Relaxed structures from a DFT study of these cases:
- H2 adsorbed on amorphous TiO2 with 4.1 OH per nm², carrying the product of O-H* + Ru(tmm)(CO)3 → O-Ru(CO)3(tmm·H)*
- the reaction Ru(CO)3(tmm·H)* + H2 → RuH(CO)3(tmm·H)* + H* (with that H on an atom that held the fragment, and then RuC7H8O3 leaves to the gas) on amorphous TiO2 with 4.1 OH per nm², carrying the product of O-H* + Ru(tmm)(CO)3 → O-Ru(CO)3(tmm·H)*
- the reaction Ru(CO)3(tmm·H)* + H2 → RuH(CO)3* + tmm·H2 on amorphous TiO2 with 4.1 OH per nm², carrying the product of O-H* + Ru(tmm)(CO)3 → O-Ru(CO)3(tmm·H)*
- the reaction Ru(CO)3(tmm·H)* + H2 → Ru(CO)2(tmm·H)(H2)* + CO on amorphous TiO2 with 4.1 OH per nm², carrying the product of O-H* + Ru(tmm)(CO)3 → O-Ru(CO)3(tmm·H)*

They can include metastable forms and reference structures, such as a clean host or a free molecule. Learned potentials proposed many of the starting structures, and made any amorphous part.

A slab (C3H6O78RuTi36), relaxed in r2SCAN+rVV10 with the first 47 atoms held:
124
Lattice="13 0 0 -6.5 11.2583 0 0 0 30" pbc="T T F"
O 7.145 3.862 6
O -3.152 5.491 6.403
O 4.19 3.112 6.476
O 3.922 0.177 6.751
Ti 8.773 4.061 6.781
O -2.293 8.465 6.923
O 9.6 2.466 7.042
Ti 5.65 3.967 7.07
Ti -2.344 6.75 7.476
Ti 3.905 1.723 7.724
O 5.365 5.664 7.66
Ti -2.189 10.043 7.885
O -0.652 6.258 7.987
Ti 9.406 1.253 8.396
O 8.118 4.448 8.43
O 4.618 8.38 8.356
O 4.009 11.092 8.418
O 5.609 2.754 8.466
O 7.615 0.843 8.588
O 2.293 1.978 8.579
O -0.467 9.516 8.633
O -3.709 9.711 8.83
Ti 5.281 6.845 9.042
O 4.681 0.531 9.054
O -3.212 6.684 9.059
O 7.301 7.459 9.077
O 1.489 4.777 9.332
O 6.505 10.214 9.358
Ti 4.756 9.804 9.48
Ti 6.247 1.338 9.596
Ti 8.244 5.801 9.605
Ti 0.102 5.889 9.558
Ti -5.104 9.102 9.731
O 9.808 2.031 9.946
O 3.756 6.204 9.909
Ti 1.299 1.832 10.098
Ti 0.307 9.35 10.187
O 2.165 9.78 10.227
O -0.526 1.768 10.281
O 6.402 5.481 10.282
O 0.693 7.411 10.531
Ti 2.87 4.807 10.566
O -1.097 5.112 10.661
O 4.293 3.589 10.766
O 5.373 8.192 10.752
O -0.17 11.157 10.923
O 1.778 0.325 10.963
O 6.779 2.567 11.078
O 8.895 5.022 11.148
Ti 10.988 1.42 11.195
O -1.405 8.987 11.233
O 1.808 3.079 11.344
O 4.389 10.721 11.28
Ti 5.808 4.258 11.444
O -4.386 8.781 11.445
Ti -2.46 4.943 11.828
Ti 2.659 10.124 11.963
O 10.7 3.051 12.142
O 1.961 5.516 12.097
O 8.767 0.724 12.159
Ti 1.507 7.292 12.298
Ti -2.806 8.586 12.332
O 4.686 5.587 12.367
Ti 5.07 7.499 12.358
O 3.124 8.129 12.358
O 0.929 9.358 12.426
O -2.48 6.761 12.517
Ti -0.757 10.438 12.612
Ti 2.139 0.082 12.728
Ti 7.458 1.844 12.686
O -2.696 10.646 12.717
O 6.807 6.992 12.975
O 11.9 1.181 13.087
Ti 1.864 3.387 13.215
O 6.334 3.898 13.32
O 6.259 0.739 13.476
O 5.444 8.972 13.47
O 2.137 1.641 13.594
O -5.6 10.341 13.623
O -2.235 4.74 13.779
O -1.214 9.085 13.842
Ti -1.462 2.995 13.879
O 0.25 3.677 13.947
O 0.507 6.902 13.855
Ti 5.386 10.794 13.906
H 0.285 5.967 13.994
Ti 7.33 8.367 13.991
O 3.449 10.474 14.015
O 8.375 2.608 14.134
O -3.772 8.197 14.107
O 3.249 4.024 14.216
Ti 4.777 4.947 14.193
Ti -2.931 6.422 14.419
O 4.381 6.688 14.665
H 7.069 0.378 15.016
O 8.523 5.622 15.033
Ti 7.489 4.162 15.061
Ti -0.439 8.321 15.3
O 10.773 2.418 15.383
O -1.643 6.82 15.545
O 1.35 8.889 15.464
O 7.849 0.353 15.599
Ti 2.68 10.048 15.649
O 5.733 11.15 15.638
O 5.872 4.66 15.687
O 6.753 8.12 15.686
Ti 9.052 1.876 15.809
Ti 5.03 7.578 16.129
H 6.141 10.478 16.202
O 3.985 9.003 16.425
O 8.167 3.214 16.544
O -1.165 9.217 16.607
O 9.801 0.352 16.842
H 10.772 0.345 16.88
H -2.843 11.011 16.901
Ru -2.984 9.465 17.347
H 5.377 5.666 17.503
O 5.036 6.565 17.616
C -4.785 9.809 17.718
C -3.164 7.477 17.856
O 7.125 10.068 17.963
O -3.366 6.446 18.275
C -2.629 10.152 18.984
O -2.376 10.603 20.005

A slab (C3H6O78RuTi36), relaxed in r2SCAN+rVV10 with the first 47 atoms held:
124
Lattice="13 0 0 -6.5 11.2583 0 0 0 30" pbc="T T F"
O 7.145 3.862 6
O -3.152 5.491 6.403
O 4.19 3.112 6.476
O 3.922 0.177 6.751
Ti 8.773 4.061 6.781
O -2.293 8.465 6.923
O 9.6 2.466 7.042
Ti 5.65 3.967 7.07
Ti -2.344 6.75 7.476
Ti 3.905 1.723 7.724
O 5.365 5.664 7.66
Ti -2.189 10.043 7.885
O -0.652 6.258 7.987
Ti 9.406 1.253 8.396
O 8.118 4.448 8.43
O 4.618 8.38 8.356
O 4.009 11.092 8.418
O 5.609 2.754 8.466
O 7.615 0.843 8.588
O 2.293 1.978 8.579
O -0.467 9.516 8.633
O -3.709 9.711 8.83
Ti 5.281 6.845 9.042
O 4.681 0.531 9.054
O -3.212 6.684 9.059
O 7.301 7.459 9.077
O 1.489 4.777 9.332
O 6.505 10.214 9.358
Ti 4.756 9.804 9.48
Ti 6.247 1.338 9.596
Ti 8.244 5.801 9.605
Ti 0.102 5.889 9.558
Ti -5.104 9.102 9.731
O 9.808 2.031 9.946
O 3.756 6.204 9.909
Ti 1.299 1.832 10.098
Ti 0.307 9.35 10.187
O 2.165 9.78 10.227
O -0.526 1.768 10.281
O 6.402 5.481 10.282
O 0.693 7.411 10.531
Ti 2.87 4.807 10.566
O -1.097 5.112 10.661
O 4.293 3.589 10.766
O 5.373 8.192 10.752
O -0.17 11.157 10.923
O 1.778 0.325 10.963
O 6.775 2.568 11.067
Ti 10.987 1.421 11.198
O 8.91 5.036 11.153
O -1.404 8.982 11.229
O 1.809 3.079 11.345
O 4.389 10.721 11.277
Ti 5.808 4.26 11.443
O -4.387 8.771 11.434
Ti -2.449 4.955 11.845
Ti 2.664 10.106 11.952
O 8.781 0.718 12.136
O 1.973 5.517 12.098
O 10.706 3.056 12.157
Ti 1.496 7.29 12.304
Ti -2.814 8.574 12.327
O 4.7 5.588 12.381
Ti 5.068 7.51 12.363
O 3.123 8.137 12.373
O 0.929 9.351 12.413
O -2.449 6.758 12.54
Ti -0.767 10.408 12.617
Ti 2.135 0.077 12.729
Ti 7.457 1.809 12.653
O -2.706 10.638 12.703
O 6.792 7.013 12.989
O 11.903 1.179 13.098
Ti 1.877 3.383 13.214
O 6.367 3.894 13.31
O 6.3 0.697 13.489
O 5.416 8.991 13.483
O 2.147 1.638 13.591
O -5.609 10.344 13.633
O -2.216 4.746 13.814
O 0.458 6.877 13.812
O -1.224 9.088 13.842
Ti -1.456 3.002 13.888
O 0.259 3.666 13.947
H 0.23 5.943 13.944
Ti 5.386 10.804 13.94
Ti 7.318 8.38 14.017
O 8.359 2.516 14.146
O -3.797 8.176 14.064
O 3.431 10.542 14.062
O 3.274 4.01 14.209
Ti 4.801 4.931 14.201
Ti -2.93 6.45 14.451
O 4.406 6.657 14.706
H 7.063 0.353 14.962
Ti 7.51 4.129 15.038
O 8.513 5.6 14.996
Ti -0.434 8.342 15.323
O 1.438 8.79 15.322
O 10.777 2.372 15.387
O -1.679 6.903 15.596
O 7.657 0.292 15.747
O 5.902 4.592 15.689
O 6.729 8.14 15.709
Ti 2.685 9.973 15.653
O 5.749 11.101 15.691
Ti 9.07 1.834 15.795
H 6.26 10.416 16.149
H 5.027 0.656 16.206
Ti 5.04 7.543 16.174
O 8.247 3.189 16.536
O 3.961 8.955 16.468
O -0.777 9.483 16.545
O 9.74 0.306 16.861
H 10.708 0.282 16.945
Ru 6.063 0.095 17.328
H 5.419 5.618 17.587
O 5.057 6.514 17.645
C 6.117 1.869 17.953
O 6.004 2.921 18.383
C -1.953 11.124 18.353
C 0.856 10.648 18.709
O -2.915 10.971 18.947
O 1.506 10.314 19.577

A slab (C7H14O78RuTi36), relaxed in r2SCAN+rVV10 with the first 47 atoms held:
136
Lattice="13 0 0 -6.5 11.2583 0 0 0 30" pbc="T T F"
O 7.145 3.862 6
O -3.152 5.491 6.403
O 4.19 3.112 6.476
O 3.922 0.177 6.751
Ti 8.773 4.061 6.781
O -2.293 8.465 6.923
O 9.6 2.466 7.042
Ti 5.65 3.967 7.07
Ti -2.344 6.75 7.476
Ti 3.905 1.723 7.724
O 5.365 5.664 7.66
Ti -2.189 10.043 7.885
O -0.652 6.258 7.987
Ti 9.406 1.253 8.396
O 8.118 4.448 8.43
O 4.618 8.38 8.356
O 4.009 11.092 8.418
O 5.609 2.754 8.466
O 7.615 0.843 8.588
O 2.293 1.978 8.579
O -0.467 9.516 8.633
O -3.709 9.711 8.83
Ti 5.281 6.845 9.042
O 4.681 0.531 9.054
O -3.212 6.684 9.059
O 7.301 7.459 9.077
O 1.489 4.777 9.332
O 6.505 10.214 9.358
Ti 4.756 9.804 9.48
Ti 6.247 1.338 9.596
Ti 8.244 5.801 9.605
Ti 0.102 5.889 9.558
Ti -5.104 9.102 9.731
O 9.808 2.031 9.946
O 3.756 6.204 9.909
Ti 1.299 1.832 10.098
Ti 0.307 9.35 10.187
O 2.165 9.78 10.227
O -0.526 1.768 10.281
O 6.402 5.481 10.282
O 0.693 7.411 10.531
Ti 2.87 4.807 10.566
O -1.097 5.112 10.661
O 4.293 3.589 10.766
O 5.373 8.192 10.752
O -0.17 11.157 10.923
O 1.778 0.325 10.963
O 6.782 2.573 11.072
Ti 10.987 1.424 11.197
O 8.903 5.043 11.157
O 1.809 3.077 11.347
O -1.389 8.984 11.273
O 4.395 10.721 11.281
Ti 5.808 4.258 11.445
O -4.387 8.741 11.428
Ti -2.452 4.955 11.839
Ti 2.661 10.121 11.96
O 10.7 3.059 12.146
O 1.959 5.514 12.099
O 8.778 0.721 12.151
Ti 1.498 7.292 12.303
Ti -2.833 8.58 12.333
O 4.68 5.582 12.369
Ti 5.061 7.496 12.355
O 3.121 8.123 12.356
O 0.933 9.353 12.429
O -2.44 6.767 12.536
Ti -0.756 10.416 12.631
Ti 2.139 0.093 12.729
Ti 7.463 1.837 12.672
O -2.714 10.621 12.721
O 6.794 6.975 12.992
O 11.91 1.19 13.082
Ti 1.868 3.393 13.217
O 6.336 3.897 13.322
O 6.266 0.741 13.462
O 5.441 8.961 13.468
O 2.144 1.647 13.609
O -5.613 10.329 13.57
O -2.219 4.747 13.795
O 0.471 6.89 13.843
Ti -1.459 3 13.88
Ti 5.4 10.794 13.884
O 0.256 3.678 13.951
H 0.232 5.956 13.957
Ti 7.316 8.356 13.994
O -1.184 9.176 13.955
O 3.473 10.479 14
O 8.379 2.594 14.128
O -3.784 8.183 14.07
O 3.252 4.023 14.229
Ti 4.781 4.949 14.197
Ti -2.926 6.433 14.436
O 4.376 6.683 14.675
H 7.1 0.343 14.983
O 8.528 5.606 15.028
Ti 7.492 4.151 15.055
Ti -0.387 8.309 15.347
O 10.781 2.406 15.381
O 1.436 8.835 15.382
O 7.865 0.315 15.587
O -1.667 6.856 15.582
Ti 2.712 10.023 15.628
O 5.76 11.106 15.631
H 3.961 1.915 15.656
O 5.88 4.66 15.688
O 6.744 8.132 15.697
H 4.78 0.34 15.757
Ti 9.06 1.855 15.795
H 5.671 1.806 16.107
Ti 5.033 7.56 16.145
H 6.253 10.409 16.088
C 4.692 1.33 16.215
O -4.353 10.57 16.22
O 4.001 8.988 16.45
O 8.161 3.181 16.539
O 9.818 0.341 16.833
O -0.903 9.158 16.756
H 10.789 0.328 16.867
C -3.566 10.163 16.927
H 5.362 5.639 17.514
O 5.029 6.54 17.631
H -2.642 7.632 17.573
C 4.358 1.24 17.675
H 2.94 2.808 17.662
H 6.087 0.037 18.056
C 3.472 2.065 18.245
H -3.09 7.708 18.215
Ru -2.272 9.49 18.232
C 5.082 0.204 18.448
H 3.262 2.022 19.308
H 5.124 0.448 19.509
C -0.934 8.95 19.547
C -3.494 9.887 19.595
O -0.15 8.69 20.323
O -4.23 10.171 20.424

A slab (C7H14O78RuTi36), relaxed in r2SCAN+rVV10 with the first 47 atoms held:
136
Lattice="13 0 0 -6.5 11.2583 0 0 0 30" pbc="T T F"
O 7.145 3.862 6
O -3.152 5.491 6.403
O 4.19 3.112 6.476
O 3.922 0.177 6.751
Ti 8.773 4.061 6.781
O -2.293 8.465 6.923
O 9.6 2.466 7.042
Ti 5.65 3.967 7.07
Ti -2.344 6.75 7.476
Ti 3.905 1.723 7.724
O 5.365 5.664 7.66
Ti -2.189 10.043 7.885
O -0.652 6.258 7.987
Ti 9.406 1.253 8.396
O 8.118 4.448 8.43
O 4.618 8.38 8.356
O 4.009 11.092 8.418
O 5.609 2.754 8.466
O 7.615 0.843 8.588
O 2.293 1.978 8.579
O -0.467 9.516 8.633
O -3.709 9.711 8.83
Ti 5.281 6.845 9.042
O 4.681 0.531 9.054
O -3.212 6.684 9.059
O 7.301 7.459 9.077
O 1.489 4.777 9.332
O 6.505 10.214 9.358
Ti 4.756 9.804 9.48
Ti 6.247 1.338 9.596
Ti 8.244 5.801 9.605
Ti 0.102 5.889 9.558
Ti -5.104 9.102 9.731
O 9.808 2.031 9.946
O 3.756 6.204 9.909
Ti 1.299 1.832 10.098
Ti 0.307 9.35 10.187
O 2.165 9.78 10.227
O -0.526 1.768 10.281
O 6.402 5.481 10.282
O 0.693 7.411 10.531
Ti 2.87 4.807 10.566
O -1.097 5.112 10.661
O 4.293 3.589 10.766
O 5.373 8.192 10.752
O -0.17 11.157 10.923
O 1.778 0.325 10.963
O 6.778 2.566 11.079
Ti 10.988 1.423 11.196
O 8.901 5.035 11.154
O -1.396 8.984 11.244
O 1.807 3.082 11.34
O 4.387 10.724 11.277
Ti 5.808 4.258 11.445
O -4.384 8.762 11.434
Ti -2.456 4.952 11.837
Ti 2.662 10.119 11.96
O 10.706 3.054 12.144
O 1.963 5.512 12.104
O 8.767 0.718 12.161
Ti 1.503 7.295 12.303
Ti -2.814 8.577 12.331
O 4.69 5.585 12.374
Ti 5.071 7.502 12.36
O 3.124 8.129 12.366
O 0.931 9.353 12.427
O -2.449 6.761 12.534
Ti -0.759 10.424 12.616
Ti 2.14 0.094 12.726
Ti 7.455 1.834 12.684
O -2.703 10.645 12.7
O 6.797 6.994 12.995
O 11.907 1.181 13.093
Ti 1.865 3.412 13.208
O 6.341 3.893 13.322
O 6.264 0.729 13.487
O 5.447 8.988 13.456
O 2.137 1.66 13.583
O -5.59 10.345 13.622
O -2.245 4.737 13.794
Ti -1.461 3.002 13.881
O 0.252 3.688 13.946
O 0.496 6.905 13.85
O -1.222 9.123 13.874
Ti 5.392 10.8 13.92
H 0.256 5.972 13.98
Ti 7.326 8.376 14.001
O 3.464 10.486 14.032
O 8.377 2.583 14.139
O -3.786 8.18 14.073
O 3.253 4.027 14.224
Ti 4.786 4.943 14.2
Ti -2.937 6.43 14.44
O 4.404 6.683 14.681
H 7.094 0.348 15.011
O 8.508 5.606 15.031
Ti 7.494 4.14 15.064
Ti -0.447 8.326 15.324
O 10.789 2.4 15.383
O 1.383 8.861 15.432
H 4.571 0.289 15.561
O 7.842 0.329 15.637
O -1.653 6.833 15.558
H -3.153 10.261 15.617
O 5.869 4.613 15.697
O 6.739 8.18 15.704
Ti 2.686 10.026 15.656
O 5.781 11.097 15.67
H 2.872 0.707 15.769
Ti 9.067 1.855 15.807
C -2.86 11.228 16.027
Ti 5.037 7.577 16.149
H 6.237 10.362 16.11
O 3.976 8.981 16.463
O 8.177 3.185 16.551
O -1.018 9.248 16.653
O 9.83 0.345 16.836
H 10.802 0.323 16.852
H 5.418 5.644 17.459
C -2.777 11.21 17.517
H 5.429 1.253 17.559
O 5.064 6.533 17.617
H -4.198 9.612 17.682
C 4.73 0.694 18.171
C -3.565 10.29 18.244
Ru -1.386 9.746 18.609
C 0.524 9.814 18.801
C -1.654 7.869 18.95
O 1.66 9.854 18.873
H 4.561 1.1 19.162
O -1.84 6.767 19.162
H -3.914 10.531 19.241
C -1.675 10.18 20.406
O -1.842 10.445 21.506
H 7.402 4.681 22.389
H 7.742 4.025 22.454

A slab (C7H14O78RuTi36), relaxed in r2SCAN+rVV10 with the first 47 atoms held:
136
Lattice="13 0 0 -6.5 11.2583 0 0 0 30" pbc="T T F"
O 7.145 3.862 6
O -3.152 5.491 6.403
O 4.19 3.112 6.476
O 3.922 0.177 6.751
Ti 8.773 4.061 6.781
O -2.293 8.465 6.923
O 9.6 2.466 7.042
Ti 5.65 3.967 7.07
Ti -2.344 6.75 7.476
Ti 3.905 1.723 7.724
O 5.365 5.664 7.66
Ti -2.189 10.043 7.885
O -0.652 6.258 7.987
Ti 9.406 1.253 8.396
O 8.118 4.448 8.43
O 4.618 8.38 8.356
O 4.009 11.092 8.418
O 5.609 2.754 8.466
O 7.615 0.843 8.588
O 2.293 1.978 8.579
O -0.467 9.516 8.633
O -3.709 9.711 8.83
Ti 5.281 6.845 9.042
O 4.681 0.531 9.054
O -3.212 6.684 9.059
O 7.301 7.459 9.077
O 1.489 4.777 9.332
O 6.505 10.214 9.358
Ti 4.756 9.804 9.48
Ti 6.247 1.338 9.596
Ti 8.244 5.801 9.605
Ti 0.102 5.889 9.558
Ti -5.104 9.102 9.731
O 9.808 2.031 9.946
O 3.756 6.204 9.909
Ti 1.299 1.832 10.098
Ti 0.307 9.35 10.187
O 2.165 9.78 10.227
O -0.526 1.768 10.281
O 6.402 5.481 10.282
O 0.693 7.411 10.531
Ti 2.87 4.807 10.566
O -1.097 5.112 10.661
O 4.293 3.589 10.766
O 5.373 8.192 10.752
O -0.17 11.157 10.923
O 1.778 0.325 10.963
O 6.778 2.567 11.078
Ti 10.988 1.422 11.196
O 8.901 5.035 11.153
O -1.397 8.983 11.242
O 1.807 3.081 11.341
O 4.386 10.724 11.276
Ti 5.808 4.258 11.446
O -4.384 8.762 11.434
Ti -2.455 4.951 11.837
Ti 2.661 10.121 11.96
O 10.706 3.053 12.145
O 1.962 5.512 12.102
O 8.766 0.718 12.161
Ti 1.502 7.294 12.302
Ti -2.813 8.577 12.33
O 4.689 5.586 12.374
Ti 5.069 7.503 12.36
O 3.124 8.129 12.365
O 0.93 9.354 12.426
O -2.448 6.76 12.533
Ti -0.76 10.426 12.615
Ti 2.139 0.092 12.726
Ti 7.454 1.835 12.684
O -2.704 10.644 12.698
O 6.796 6.991 12.996
O 11.909 1.18 13.093
Ti 1.865 3.408 13.21
O 6.341 3.893 13.321
O 6.261 0.732 13.485
O 5.448 8.986 13.457
O 2.138 1.657 13.587
O -5.59 10.342 13.622
O -2.243 4.736 13.794
O 0.492 6.9 13.848
Ti -1.462 3 13.882
O 0.251 3.684 13.947
O -1.224 9.122 13.872
Ti 5.394 10.8 13.921
H 0.255 5.967 13.976
Ti 7.325 8.372 14.002
O 3.466 10.487 14.029
O 8.377 2.585 14.139
O -3.787 8.179 14.072
O 3.253 4.026 14.224
Ti 4.784 4.945 14.2
Ti -2.935 6.429 14.439
O 4.398 6.684 14.684
H 7.092 0.352 15.004
O 8.512 5.608 15.032
Ti 7.493 4.144 15.06
Ti -0.441 8.323 15.317
O 10.785 2.397 15.384
O 1.388 8.86 15.42
H -3.152 10.204 15.524
O 7.842 0.329 15.627
O -1.651 6.832 15.558
H 4.518 0.272 15.69
O 5.873 4.626 15.694
O 6.739 8.172 15.706
Ti 2.686 10.027 15.65
O 5.782 11.098 15.671
H 2.79 0.612 15.781
Ti 9.063 1.854 15.808
C -2.936 11.139 16.04
H 6.238 10.366 16.115
Ti 5.034 7.574 16.153
O 3.977 8.983 16.458
O 8.173 3.187 16.55
O -1.02 9.231 16.653
O 9.819 0.341 16.842
H 10.791 0.32 16.868
H -4.29 9.287 17.424
H 5.412 5.662 17.534
C -2.981 10.987 17.524
O 5.049 6.554 17.637
H 5.11 1.134 17.83
C -3.757 9.953 18.095
C 4.41 0.473 18.328
H 6.47 3.741 18.444
Ru -1.579 9.525 18.605
C -1.744 7.613 18.783
O -1.872 6.491 18.917
C 0.306 9.698 18.945
H 6.019 3.943 19.001
O 1.431 9.805 19.085
H -4.201 10.074 19.076
H 4.13 0.773 19.33
C -2.041 9.776 20.4
O -2.321 9.927 21.499

A slab (C7H12O78RuTi36), relaxed in r2SCAN+rVV10 with the first 47 atoms held:
134
Lattice="13 0 0 -6.5 11.2583 0 0 0 30" pbc="T T F"
O 7.145 3.862 6
O -3.152 5.491 6.403
O 4.19 3.112 6.476
O 3.922 0.177 6.751
Ti 8.773 4.061 6.781
O -2.293 8.465 6.923
O 9.6 2.466 7.042
Ti 5.65 3.967 7.07
Ti -2.344 6.75 7.476
Ti 3.905 1.723 7.724
O 5.365 5.664 7.66
Ti -2.189 10.043 7.885
O -0.652 6.258 7.987
Ti 9.406 1.253 8.396
O 8.118 4.448 8.43
O 4.618 8.38 8.356
O 4.009 11.092 8.418
O 5.609 2.754 8.466
O 7.615 0.843 8.588
O 2.293 1.978 8.579
O -0.467 9.516 8.633
O -3.709 9.711 8.83
Ti 5.281 6.845 9.042
O 4.681 0.531 9.054
O -3.212 6.684 9.059
O 7.301 7.459 9.077
O 1.489 4.777 9.332
O 6.505 10.214 9.358
Ti 4.756 9.804 9.48
Ti 6.247 1.338 9.596
Ti 8.244 5.801 9.605
Ti 0.102 5.889 9.558
Ti -5.104 9.102 9.731
O 9.808 2.031 9.946
O 3.756 6.204 9.909
Ti 1.299 1.832 10.098
Ti 0.307 9.35 10.187
O 2.165 9.78 10.227
O -0.526 1.768 10.281
O 6.402 5.481 10.282
O 0.693 7.411 10.531
Ti 2.87 4.807 10.566
O -1.097 5.112 10.661
O 4.293 3.589 10.766
O 5.373 8.192 10.752
O -0.17 11.157 10.923
O 1.778 0.325 10.963
O 6.785 2.576 11.068
Ti 10.987 1.422 11.197
O 8.904 5.044 11.157
O 1.807 3.08 11.343
O -1.386 8.984 11.284
O 4.394 10.721 11.275
Ti 5.807 4.259 11.445
O -4.393 8.743 11.432
Ti -2.451 4.955 11.84
Ti 2.666 10.121 11.959
O 10.702 3.058 12.146
O 1.959 5.512 12.102
O 8.787 0.721 12.152
Ti 1.503 7.296 12.304
Ti -2.842 8.579 12.335
O 4.682 5.588 12.367
Ti 5.068 7.502 12.359
O 3.127 8.127 12.36
O 0.937 9.353 12.429
O -2.438 6.768 12.538
Ti -0.753 10.41 12.632
Ti 2.141 0.097 12.734
Ti 7.468 1.838 12.664
O -2.714 10.615 12.729
O 6.797 6.981 12.996
O 11.911 1.186 13.085
Ti 1.867 3.409 13.211
O 6.332 3.899 13.321
O 6.274 0.742 13.452
O 5.459 8.978 13.459
O 2.157 1.659 13.597
O -5.591 10.344 13.617
O -2.218 4.746 13.794
O 0.482 6.911 13.845
Ti -1.46 2.999 13.882
Ti 5.405 10.801 13.907
O 0.256 3.673 13.954
H 0.23 5.981 13.964
Ti 7.321 8.36 14.006
O -1.165 9.195 13.98
O 3.479 10.481 14.012
O 8.377 2.595 14.125
O -3.776 8.184 14.071
O 3.246 4.037 14.233
Ti 4.778 4.959 14.194
Ti -2.919 6.435 14.439
O 4.377 6.696 14.666
H 7.103 0.34 14.964
O 8.532 5.601 15.023
Ti 7.49 4.154 15.052
O 10.775 2.405 15.381
Ti -0.4 8.317 15.376
O 1.428 8.833 15.409
H 3.829 1.858 15.496
O 7.854 0.315 15.586
O -1.641 6.849 15.562
Ti 2.708 10.022 15.636
H 4.728 0.337 15.693
O 5.877 4.669 15.685
O 6.739 8.116 15.697
O 5.765 11.127 15.652
H 5.574 1.866 15.768
Ti 9.053 1.855 15.792
C 4.638 1.371 16.039
Ti 5.027 7.56 16.149
H 6.317 10.477 16.11
O 8.15 3.176 16.537
O 3.999 8.991 16.455
O -4.423 10.433 16.586
O 9.805 0.341 16.839
O -0.902 9.199 16.783
H 10.776 0.325 16.879
C -3.49 10.236 17.202
C 4.461 1.448 17.524
H 2.958 2.938 17.49
H 5.358 5.635 17.505
O 5.002 6.528 17.626
H 6.283 0.373 17.871
C 3.589 2.296 18.093
C 5.315 0.572 18.337
Ru -1.954 9.839 18.363
H 3.495 2.37 19.17
H 5.429 0.914 19.363
C -0.526 9.343 19.585
C -3.018 10.276 19.828
O 0.27 9.058 20.343
O -3.681 10.549 20.725

A slab (C6H14O77RuTi36), relaxed in r2SCAN+rVV10 with the first 47 atoms held:
134
Lattice="13 0 0 -6.5 11.2583 0 0 0 30" pbc="T T F"
O 7.145 3.862 6
O -3.152 5.491 6.403
O 4.19 3.112 6.476
O 3.922 0.177 6.751
Ti 8.773 4.061 6.781
O -2.293 8.465 6.923
O 9.6 2.466 7.042
Ti 5.65 3.967 7.07
Ti -2.344 6.75 7.476
Ti 3.905 1.723 7.724
O 5.365 5.664 7.66
Ti -2.189 10.043 7.885
O -0.652 6.258 7.987
Ti 9.406 1.253 8.396
O 8.118 4.448 8.43
O 4.618 8.38 8.356
O 4.009 11.092 8.418
O 5.609 2.754 8.466
O 7.615 0.843 8.588
O 2.293 1.978 8.579
O -0.467 9.516 8.633
O -3.709 9.711 8.83
Ti 5.281 6.845 9.042
O 4.681 0.531 9.054
O -3.212 6.684 9.059
O 7.301 7.459 9.077
O 1.489 4.777 9.332
O 6.505 10.214 9.358
Ti 4.756 9.804 9.48
Ti 6.247 1.338 9.596
Ti 8.244 5.801 9.605
Ti 0.102 5.889 9.558
Ti -5.104 9.102 9.731
O 9.808 2.031 9.946
O 3.756 6.204 9.909
Ti 1.299 1.832 10.098
Ti 0.307 9.35 10.187
O 2.165 9.78 10.227
O -0.526 1.768 10.281
O 6.402 5.481 10.282
O 0.693 7.411 10.531
Ti 2.87 4.807 10.566
O -1.097 5.112 10.661
O 4.293 3.589 10.766
O 5.373 8.192 10.752
O -0.17 11.157 10.923
O 1.778 0.325 10.963
O 6.778 2.567 11.08
Ti 10.988 1.422 11.196
O 8.901 5.035 11.154
O -1.396 8.982 11.244
O 1.807 3.082 11.341
O 4.387 10.723 11.276
Ti 5.808 4.259 11.446
O -4.385 8.761 11.434
Ti -2.455 4.952 11.837
Ti 2.663 10.117 11.96
O 10.706 3.054 12.145
O 1.962 5.512 12.103
O 8.768 0.717 12.161
Ti 1.501 7.294 12.303
Ti -2.813 8.577 12.33
O 4.688 5.586 12.373
Ti 5.07 7.503 12.36
O 3.124 8.129 12.366
O 0.93 9.353 12.426
O -2.448 6.76 12.533
Ti -0.759 10.424 12.618
Ti 2.141 0.094 12.726
Ti 7.456 1.832 12.682
O -2.704 10.644 12.698
O 6.796 6.992 12.994
O 11.909 1.181 13.092
Ti 1.866 3.41 13.209
O 6.339 3.897 13.322
O 6.263 0.73 13.486
O 5.449 8.987 13.455
O 2.141 1.66 13.586
O -5.589 10.345 13.621
O -2.242 4.737 13.795
O 0.49 6.899 13.846
Ti -1.461 3 13.881
O 0.252 3.685 13.947
O -1.222 9.125 13.876
Ti 5.395 10.801 13.921
H 0.251 5.966 13.972
Ti 7.326 8.375 13.998
O 3.468 10.487 14.03
O 8.375 2.585 14.138
O -3.786 8.18 14.072
O 3.253 4.03 14.224
Ti 4.786 4.945 14.199
Ti -2.935 6.43 14.44
O 4.404 6.687 14.68
H 7.093 0.351 15.003
O 8.511 5.607 15.032
Ti 7.493 4.142 15.063
Ti -0.44 8.324 15.324
O 10.786 2.397 15.382
O 1.391 8.857 15.415
H -3.167 10.222 15.504
O 7.843 0.328 15.627
O -1.656 6.833 15.563
H 4.549 0.242 15.703
O 5.87 4.62 15.697
O 6.742 8.179 15.703
Ti 2.686 10.027 15.651
O 5.783 11.1 15.671
H 2.834 0.648 15.774
Ti 9.064 1.853 15.806
C -2.925 11.142 16.035
Ti 5.037 7.58 16.148
H 6.246 10.371 16.113
O 8.179 3.188 16.549
O 3.976 8.983 16.464
O -1.004 9.233 16.661
O 9.821 0.342 16.841
H 10.792 0.319 16.866
H -4.325 9.3 17.395
H 5.418 5.647 17.456
C -2.994 10.973 17.516
O 5.067 6.537 17.616
H 5.136 1.071 17.852
C -3.793 9.963 18.069
C 4.415 0.43 18.35
H -2.042 7.822 18.538
Ru -1.582 9.56 18.596
H -1.249 7.799 18.8
C 0.265 9.797 19.006
H -4.215 10.062 19.062
O 1.369 9.998 19.208
H 4.098 0.782 19.324
C -2.087 9.749 20.372
O -2.398 9.868 21.47
